Relaxed structures: amorphous Si50B39Ba11 oxide

A learned potential made each cell by melting and quenching, and DFT then relaxed it at 0 K.

A cell of the glass, with its volume free (B14Ba4O61Si18), relaxed in r2SCAN+rVV10:
97
Lattice="10.9534 0 0 0 10.9534 0 0 0 10.9534" pbc="T T T"
O 8.149 3.237 0.002
O 6.547 1.091 0.202
B 5.667 9.179 0.286
O 1.476 7.392 0.744
Si 9.025 4.551 0.801
O 10.724 9.263 0.833
B 1.074 1.321 0.917
O 3.633 6.17 1.042
O 1.902 0.023 1.209
O 5.801 3.383 1.207
O 10.193 3.578 1.415
O 10.724 0.813 1.534
O 9.519 6.088 1.493
O 5.373 9.642 1.524
O 1.619 2.411 1.732
Si 2.177 6.374 1.757
Si 0.518 10.335 1.808
B 6.392 4.383 1.98
O 7.743 4.54 1.963
O 1.41 4.978 1.963
Ba 4.098 1.236 2.151
Si 0.626 3.592 2.248
Ba 8.587 1.601 2.577
O 7.432 7.202 2.65
O 5.615 5.219 2.726
B 4.839 9.151 2.761
Si 8.996 6.765 2.866
O 4.996 7.806 3.088
O 2.286 7.116 3.191
O 9.718 8.125 3.35
O 0.569 9.884 3.348
Si 6.096 6.648 3.358
O 6.126 1.684 3.556
O 4.255 10.002 3.574
O 0.11 3.228 3.744
O 9.114 5.703 4.082
Si 10.289 9.33 4.307
B 1.892 6.705 4.439
O 9.236 10.55 4.499
O 1.7 5.366 4.656
O 6.234 6.455 4.949
Si 6.571 1.794 5.075
O 8.147 1.581 5.173
Si 10.851 2.918 5.347
O 3.789 4.268 5.521
O 1.781 7.589 5.454
B 9.195 0.638 5.624
O 10.456 1.395 5.581
O 6.281 3.318 5.636
Si 9.421 5.569 5.666
O 10.727 8.813 5.748
O 9.774 4.001 5.926
Si 2.231 4.53 5.928
Ba 4.211 8.753 5.867
O 1.362 3.182 6.037
O 5.706 0.765 6.058
O 10.659 6.439 6.145
B 6.881 6.753 6.16
B 0.464 7.663 6.272
Si 4.98 3.725 6.455
O 8.071 6.067 6.478
O 8.868 0.098 6.895
B 4.692 1.111 6.902
O 6.344 7.637 6.99
O 4.367 2.394 7.195
O 2.232 5.334 7.329
O 3.938 0.079 7.395
O 2.118 9.717 7.539
O 5.296 4.763 7.663
O 0.787 7.793 7.682
B 2.631 10.939 7.886
B 1.332 8.846 8.28
Si 9.254 10.824 8.433
O 2.033 0.944 8.584
O 10.599 0.736 8.784
Si 2.314 5.38 8.928
O 9.374 9.326 8.906
Ba 7.931 7.435 9.027
Si 4.949 4.359 9.197
B 0.836 1.074 9.318
O 7.982 0.527 9.363
O 3.344 4.187 9.411
O 3.137 6.73 9.419
O 5.79 3.044 9.585
O 0.879 5.21 9.633
O 1.313 9.062 9.64
B 10.636 5.785 9.983
O 5.43 5.622 10.133
O 10.47 7.141 10.073
O 9.513 5.045 10.213
B 7.094 0.134 10.276
O 6.612 9.786 10.421
O 0.999 1.661 10.523
Si 4.265 6.687 10.607
O 5.063 8.085 10.684
Si 0.478 8.246 10.758
Si 6.657 2.719 10.904

A cell of the glass, with its volume free (B14Ba4O61Si18), relaxed in r2SCAN+rVV10:
97
Lattice="11.21 0 0 0 11.21 0 0 0 11.21" pbc="T T T"
Si 2.773 1.77 0.203
O 3.675 8.046 0.151
O 8.108 5.857 0.271
Si 5.197 8.579 0.283
Ba 10.466 9.201 0.362
O 3.806 2.948 0.506
O 6.143 7.484 0.961
O 5.222 9.934 1.187
O 2.603 0.826 1.489
Si 7.345 6.591 1.551
O 9.711 3.554 2.042
O 8.301 1.642 2.279
O 6.585 5.379 2.36
B 9.527 2.355 2.544
O 8.424 7.297 2.476
Si 5.165 10.312 2.735
B 2.824 0.551 2.79
O 0.012 8.317 2.788
O 10.242 10.518 2.906
O 6.201 0.298 3.087
O 3.699 10.804 3.186
O 6.19 2.942 3.255
Ba 10.288 5.837 3.299
Si 7.093 1.6 3.368
O 10.427 1.666 3.366
B 10.479 9.199 3.394
O 5.449 8.995 3.645
B 10.603 0.366 3.702
Si 6.328 4.517 3.664
O 2.11 1.188 3.756
O 5.009 4.945 4.494
O 7.631 4.722 4.646
O 9.852 8.905 4.616
O 7.806 1.645 4.816
O 0.085 0.038 4.879
O 7.55 9.548 5.027
Si 1.544 0.718 5.193
B 8.63 8.73 5.171
Si 5.989 9.046 5.158
O 2.902 3.63 5.315
B 1.647 3.341 5.754
O 0.702 4.318 5.81
Si 4.162 4.518 5.801
O 6.047 7.61 5.914
O 2.398 10.744 5.899
O 9.731 5.019 6.034
O 5.025 10.047 6.01
O 1.303 2.048 6.054
O 8.645 7.698 6.09
B 7.725 1.877 6.154
Si 8.162 4.614 6.177
O 3.666 5.784 6.639
O 3.053 8.323 6.58
O 8.012 3.095 6.72
O 5.112 3.551 6.727
B 10.851 4.479 6.689
Si 3.548 9.847 6.66
O 7.414 0.814 6.943
Si 7.283 7.278 6.931
Ba 0.11 8.84 6.895
O 7.39 5.677 7.143
O 1.167 6.708 7.283
Si 2.733 6.886 7.381
O 3.621 1.626 7.692
O 10.82 4.046 7.933
Si 4.77 2.713 8.079
B 6.789 0.753 8.16
O 7.273 8.238 8.19
O 3.528 10.316 8.206
O 1.32 0.57 8.52
O 6.069 1.86 8.622
Si 2.933 0.54 8.679
O 3.296 7.051 8.903
O 6.937 10.862 8.901
O 4.133 3.667 9.189
O 0.116 9.82 9.181
B 10.638 4.222 9.346
Si 7.136 9.315 9.434
B 0.415 11.094 9.353
O 9.34 4.893 9.722
O 10.485 2.863 9.929
O 0.548 4.978 9.888
O 5.668 8.953 10.014
O 3.316 0.799 10.221
O 11.088 0.637 10.407
B 0.189 2.013 10.426
O 8.332 9.203 10.433
Si 3.004 6.864 10.481
B 0.409 6.107 10.578
Si 4.434 4.129 10.747
B 9.248 5.768 10.763
O 1.403 7.014 10.816
O 1.356 2.425 10.985
Ba 7.917 2.955 11.022
O 5.969 4.262 10.96
O 3.519 5.443 11.012
O 10.387 6.476 11.158

A cell of the glass, with its volume free (B14Ba4O61Si18), relaxed in r2SCAN+rVV10:
97
Lattice="11.0929 0 0 0 11.0929 0 0 0 11.0929" pbc="T T T"
O 1.545 7.692 0.017
O 3.284 10.821 0.148
O 6.815 2.765 0.196
O 9.029 3.514 0.313
Si 3.122 7.312 0.258
B 10.357 3.351 0.378
O 10.304 8.077 0.371
O 0.585 10.218 0.446
O 8.999 10.392 0.372
B 0.343 7.304 0.534
Si 1.806 0.152 0.693
B 7.742 3.597 0.927
Si 6.242 1.482 0.97
O 7.414 5.097 1.002
O 0.156 6.19 1.315
Ba 6.076 9.057 1.344
B 8.737 0.161 1.482
O 11.064 3.222 1.541
O 7.382 0.536 1.644
O 3.659 7.766 1.723
O 5.03 1.857 1.986
O 2.6 3.002 2.18
O 1.853 0.139 2.331
O 9.665 0.53 2.333
O 7.596 3.307 2.402
Si 7.377 4.918 2.645
Si 1.087 3.343 2.694
Si 0.579 6.289 2.896
O 8.13 8.903 2.884
Si 3.905 2.434 2.989
B 3.127 7.252 3.03
O 1.666 7.461 2.972
O 3.443 5.835 3.104
O 6.044 5.616 3.173
Ba 10.778 9.578 3.276
O 0.952 4.817 3.358
O 8.669 5.391 3.486
B 2.311 0.375 3.621
O 3.386 1.152 3.879
O 0.74 2.347 3.912
O 4.511 3.581 3.934
Si 4.665 5.194 3.932
O 10.537 6.945 3.881
O 3.623 7.975 4.183
Ba 8.86 2.147 4.382
Si 7.759 8.881 4.42
O 1.66 10.753 4.64
Si 9.235 6.327 4.672
O 6.166 9.022 4.754
O 8.229 7.481 5.13
O 8.549 10.081 5.228
O 7.161 4.027 5.256
B 0.742 2.662 5.364
O 4.685 5.873 5.412
O 10.855 3.7 5.632
Si 3.876 7.285 5.628
O 2.068 2.993 5.872
O 0.195 1.423 5.969
Si 1.198 0.168 6.146
O 7.349 1.198 6.09
O 9.784 5.699 6.056
B 5.791 9.084 6.103
B 10.91 4.901 6.242
O 2.508 6.868 6.418
B 7.06 4.074 6.509
O 4.726 8.344 6.537
Si 7.768 10.858 6.521
O 2.505 0.629 6.97
O 6.549 9.82 6.963
O 0.308 10.186 6.979
O 0.81 5.345 7.06
Si 2.611 2.253 7.19
B 2.057 5.871 7.246
O 4.107 2.657 7.641
O 8.88 10.818 7.71
O 7.062 4.215 7.762
Si 10.383 10.657 8.191
O 2.789 5.419 8.316
O 1.698 2.626 8.502
O 10.906 0.886 8.981
B 4.218 2.586 9.012
O 5.18 6.18 9.249
O 10.382 9.477 9.309
Si 3.857 5.244 9.507
O 3.996 1.37 9.614
Si 0.72 2.064 9.636
Ba 7.923 5.66 9.571
O 4.337 3.718 9.751
B 5.351 7.419 9.898
O 10.968 3.306 10.223
O 6.566 7.832 10.218
O 4.174 8.076 10.347
B 4.246 0.507 10.612
O 3.236 5.739 10.934
Si 10.31 9.615 10.903
O 1.461 1.486 10.969
O 5.537 0.369 11.07

A cell of the glass, with its volume free (B14Ba4O61Si18), relaxed in r2SCAN+rVV10:
97
Lattice="11.2494 0 0 0 11.2494 0 0 0 11.2494" pbc="T T T"
O 0.169 0.49 0.112
O 2.156 8.984 0.157
O 10.574 3.976 0.319
Si 7.802 10.847 0.298
O 7.061 9.383 0.427
O 3.833 0.247 0.766
Ba 8.972 7.223 0.811
O 4.03 4.755 1.056
B 1.278 8.589 1.121
O 9.208 10.603 1.097
O 6.869 0.629 1.207
O 1.765 3.976 1.25
Si 10.783 10.842 1.319
O 0.19 9.359 1.423
Si 0.225 4.115 1.677
B 2.938 4.577 1.742
O 1.361 7.338 1.686
B 3.899 10.606 1.658
O 7.445 5.353 1.841
O 6.362 3.007 2.261
O 11.122 5.589 2.281
Ba 5.888 7.963 2.528
O 3.969 9.681 2.513
Si 6.634 1.435 2.572
B 0.435 6.811 2.569
O 11.049 0.362 2.695
O 10.936 3.019 2.724
Si 6.741 4.466 2.936
O 2.785 4.991 3.1
O 8.513 7.853 3.289
O 5.35 0.799 3.356
O 7.939 1.214 3.5
O 5.431 5.307 3.514
Si 11.203 1.691 3.592
O 11.167 7.541 3.577
O 1.489 1.76 4.136
Si 3.931 5.523 4.086
B 4.507 1.312 4.288
O 7.563 4.121 4.292
O 3.809 7.147 4.282
Si 9.694 7.588 4.314
O 3.458 0.564 4.749
B 2.102 0.694 4.732
O 10.147 1.592 4.817
O 4.787 2.547 4.8
O 2.322 8.903 4.831
Si 8.601 1.134 4.97
O 9.544 6.164 5.122
B 3.256 7.987 5.216
O 1.318 10.993 5.326
O 3.767 4.846 5.544
O 9.879 8.745 5.45
O 8.404 10.903 5.574
B 1.711 9.756 5.725
Si 7.497 3.705 5.84
O 7.837 2.132 5.99
Si 4.557 3.536 6.062
B 9.361 5.685 6.358
Si 8.962 9.648 6.406
O 6.053 3.972 6.543
O 3.657 7.924 6.538
O 8.612 4.561 6.634
O 7.724 8.767 7.04
O 1.567 9.396 7.042
O 3.701 2.818 7.203
O 9.861 6.269 7.511
Si 2.587 8.33 7.716
O 9.836 10.163 7.673
O 1.845 6.977 8.191
B 9.04 5.995 8.584
O 7.772 6.542 8.635
Si 7.649 8.185 8.561
Si 3.413 3.103 8.794
O 2.975 4.668 8.912
B 9.872 9.655 8.931
O 0.123 0.974 9.042
O 3.281 9.025 9.016
B 0.766 2.175 9.088
O 2.118 2.172 9.127
O 0.011 3.33 9.06
O 9.056 8.606 9.329
Si 2.195 5.966 9.418
O 6.376 8.731 9.354
O 4.693 2.72 9.627
O 9.458 5.257 9.664
Ba 5.194 0.213 9.84
O 10.767 10.072 9.865
O 7.806 0.133 10.072
B 11.204 0.11 10.06
Si 10.864 4.506 10.073
O 0.777 5.635 10.13
O 3.204 6.779 10.394
Si 3.387 8.385 10.54
Ba 5.97 4.686 10.849
B 6.217 8.441 10.817
O 4.793 8.823 11.145
O 6.531 7.156 11.228

A cell of the glass, with its volume free (B14Ba4O61Si18), relaxed in r2SCAN+rVV10:
97
Lattice="11.2467 0 0 0 11.2467 0 0 0 11.2467" pbc="T T T"
O 3.905 6.91 0.027
O 4.418 0.606 0.301
O 1.574 4.676 0.254
Si 1.077 3.125 0.423
Si 4.77 10.311 0.412
O 2.364 2.17 0.583
O 9.241 9.988 0.588
Si 10.324 8.832 0.844
B 3.575 6.758 1.358
O 0.094 2.935 1.673
O 9.677 7.614 1.701
O 0.341 9.423 1.671
O 3.915 5.592 1.928
O 2.925 7.776 2.013
O 4.632 9.858 1.956
O 9.814 0.898 2.553
Si 10.093 2.514 2.67
O 8.761 3.311 2.695
Si 3.408 9.138 2.719
B 0.811 10.049 2.784
O 2.184 10.22 2.872
Si 9.082 7.918 3.188
O 4.223 3.311 3.346
Si 4.367 4.879 3.32
O 9.006 9.535 3.255
O 7.637 7.283 3.386
O 5.918 5.302 3.615
Si 9.687 10.952 3.618
O 0.05 10.569 3.795
O 11.001 2.685 4.104
Ba 2.601 1.655 4.169
O 10.692 5.058 4.206
O 3.939 8.795 4.177
O 10.197 7.396 4.297
B 0.156 3.917 4.494
O 3.446 5.603 4.49
Si 6.869 6.333 4.478
B 11.053 6.347 4.519
Ba 7.142 3.04 4.62
O 8.744 0.302 4.807
O 1.405 4.003 5.108
O 1.022 6.582 5.126
O 5.763 7.236 5.262
Si 2.162 5.444 5.398
O 7.852 5.569 5.434
O 4.12 11.051 5.515
Si 3.64 9.485 5.592
O 2.045 9.441 5.78
O 7.573 9.308 5.859
Si 7.885 10.829 6.059
O 6.556 0.512 6.309
O 4.551 2.266 6.256
B 5.593 7.83 6.439
O 0.322 0.124 6.467
Si 4.961 0.766 6.588
O 4.557 8.712 6.686
O 9.871 2.29 6.865
O 2.7 5.415 6.955
Si 1.101 9.978 7.021
Ba 9.09 7.772 7.069
Si 10.308 0.754 7.282
O 7.377 3.276 7.277
O 8.98 11.062 7.259
O 0.086 8.896 7.53
O 6.307 7.426 7.572
Si 8.861 3.255 7.776
O 9.493 4.785 7.85
O 0.552 5.127 7.832
B 1.887 5.241 8.047
O 2.285 10.504 8.026
O 4.464 0.277 8.074
Ba 5.128 4.077 8.181
B 10.578 5.37 8.392
B 3.151 0.146 8.566
B 6.041 8.133 8.733
O 10.823 0.822 8.814
O 6.981 9.074 9.08
O 9.041 2.721 9.315
O 2.455 5.066 9.274
O 10.368 6.383 9.3
O 4.969 7.726 9.434
O 2.74 0.907 9.607
Si 10.26 1.852 9.915
O 8.088 10.926 10.037
B 11.216 7.142 10.1
B 7.093 9.997 10.106
O 4.416 2.939 10.186
O 0.213 2.849 10.327
B 1.772 5.461 10.423
O 1.22 6.719 10.403
B 4.192 8.012 10.522
O 10.724 8.28 10.634
Si 3.563 1.758 10.749
O 3.808 9.299 10.798
B 9.034 11.057 11.02
O 9.766 0.948 11.156
O 6.275 9.977 11.186

A cell of the glass, with its volume free (B14Ba4O61Si18), relaxed in r2SCAN+rVV10:
97
Lattice="11.0408 0 0 0 11.0408 0 0 0 11.0408" pbc="T T T"
O 0.256 7.02 0.002
O 2.457 5.392 0.065
O 2.678 8.49 0.161
O 5.243 8.95 0.172
O 2.772 0.105 0.395
B 3.893 0.916 0.367
O 10.187 0.703 0.513
B 8.955 1.313 0.542
Si 6.014 10.331 0.513
O 5.033 0.457 1.009
O 4.676 4.846 0.991
Ba 6.905 6.981 1.036
Si 2.286 9.732 1.105
O 0.664 9.771 1.122
O 7.694 3.806 1.196
O 8.098 1.143 1.579
O 7.086 9.848 1.642
Si 10.798 10.913 1.8
Si 8.025 10.859 2.531
O 0.663 0.888 2.638
Si 4.76 5.198 2.581
O 2.783 9.514 2.606
Si 7.819 4.331 2.709
O 8.888 5.55 2.654
O 9.551 10.338 2.671
O 3.104 1.922 2.841
O 4.576 6.729 2.864
O 6.355 4.92 3.039
B 8.963 6.838 3.267
B 4.133 2.676 3.381
O 3.979 4.023 3.406
O 7.869 7.567 3.389
O 10.268 7.249 3.513
Si 1.787 1.434 3.662
O 8.275 3.195 3.75
O 4.811 10.477 3.747
O 7.29 0.253 3.875
O 5.252 2.056 3.905
Si 3.292 10.009 4.057
Si 5.772 0.575 4.35
O 1.196 2.653 4.508
O 2.317 0.18 4.56
B 10.966 7.328 4.659
O 1.217 7.75 4.661
Ba 5.843 6.912 5.232
O 3.374 8.944 5.259
Si 8.561 3.264 5.356
O 9.894 2.377 5.641
O 8.825 4.832 5.722
Si 2.365 7.766 5.831
O 5.762 0.361 5.928
Si 0.394 2.893 5.929
O 10.384 6.972 5.867
O 0.344 4.536 6.141
O 3.234 6.482 6.079
O 7.261 2.762 6.162
O 5.535 4.498 6.217
Si 10.099 5.516 6.469
B 6.051 3.353 6.558
O 1.269 2.206 7.059
O 1.62 8.304 7.212
Ba 3.147 4.348 7.326
Si 5.752 0.91 7.43
O 5.294 2.463 7.419
O 7.009 7.013 7.483
O 6.124 9.18 8.038
O 7.226 0.717 8.105
O 9.881 5.713 8.057
O 4.657 11.011 8.219
O 9.913 3.055 8.312
B 6.896 8.002 8.276
B 1.218 7.776 8.386
B 4.902 9.665 8.382
Ba 11.013 0.932 8.763
O 1.621 6.533 8.864
O 3.95 8.863 8.964
Si 9.821 4.424 9.07
O 8.716 10.204 9.123
B 7.529 10.935 9.125
O 0.34 8.539 9.169
O 7.635 8.102 9.531
O 4.183 4.262 9.837
B 8.654 8.963 9.756
O 8.374 4.565 9.886
O 0.098 4.633 10.061
O 6.757 10.867 10.247
O 6.125 2.94 10.319
B 4.757 3.116 10.332
Si 1.149 5.847 10.325
B 10.798 8.061 10.341
O 4.448 6.611 10.409
Si 4.041 8.147 10.417
O 8.608 2.066 10.517
O 3.89 2.085 10.711
Si 7.627 3.376 10.693
O 9.582 8.604 10.7
B 3.894 5.293 10.875
